Relaxed structures: Cr(110) on HfO2(111) (baddeleyite structure)

The metal film is strained to fit the substrate, and the learned potential PET-MAD placed it. DFT then relaxed the substrate's upper half and the film's two nearest planes, with the rest of the film rigid.

The substrate's slab alone (12 Hf and 24 O atoms), relaxed in r2SCAN+rVV10:
36
Lattice="7.2666 0 0 -3.1012 6.7019 0 0 0 26.3751" pbc="T T F"
O 3.306 3.54 5.5
O -1.061 2.864 5.762
O 1.013 5.406 5.832
O -2.454 6.222 6.024
Hf 2.962 5.239 6.432
Hf -0.739 4.831 6.505
Hf 4.325 2.302 6.684
Hf 0.366 1.568 6.77
O 5.73 0.674 7.08
O 2.417 1.566 7.152
O 4.611 4.088 7.614
O 0.294 3.426 7.744
O -0.493 5.786 8.302
O 2.439 5.121 8.471
O 0.431 0.906 8.705
O 4.34 1.839 8.887
Hf 5.83 0.379 9.336
Hf 2.438 0.87 9.251
Hf 0.58 4.411 9.484
Hf 3.976 3.911 9.625
O 2.12 2.938 9.939
O -1.277 3.876 10.133
O 0.872 6.367 10.354
O 3.803 5.709 10.532
O 6.12 1.36 11.09
O 1.801 0.697 11.213
O 4.008 3.23 11.7
O 0.701 4.105 11.739
Hf 2.099 2.476 12.145
Hf -1.201 3.216 12.067
Hf 4.056 6.659 12.324
Hf 0.361 6.244 12.393
O -1.483 5.262 12.807
O 2.307 6.079 13.001
O 0.22 1.923 13.073
O 3.118 1.24 13.326

The strained film alone (32 Cr atoms), relaxed in r2SCAN+rVV10:
32
Lattice="7.2666 0 0 -3.1012 6.7019 0 0 0 26.3751" pbc="T T F"
Cr 6.384 0.133 15.38
Cr 1.455 0.97 15.38
Cr 3.792 1.808 15.38
Cr -1.137 2.646 15.38
Cr 1.2 3.484 15.38
Cr 3.538 4.321 15.38
Cr -1.392 5.159 15.38
Cr 0.945 5.997 15.38
Cr 2.751 0.133 17.49
Cr 5.088 0.97 17.49
Cr 0.159 1.808 17.49
Cr 2.496 2.646 17.49
Cr 4.833 3.484 17.49
Cr -0.096 4.321 17.49
Cr 2.241 5.159 17.49
Cr -2.688 5.997 17.49
Cr 6.384 0.133 19.606
Cr 1.454 0.97 19.606
Cr 3.792 1.808 19.606
Cr -1.137 2.646 19.606
Cr 1.2 3.484 19.606
Cr 3.537 4.321 19.606
Cr -1.392 5.159 19.606
Cr 0.945 5.997 19.606
Cr 2.751 0.133 21.689
Cr 5.088 0.97 21.689
Cr 0.159 1.808 21.689
Cr 2.496 2.646 21.689
Cr 4.833 3.484 21.689
Cr -0.096 4.321 21.689
Cr 2.241 5.159 21.689
Cr -2.688 5.997 21.689
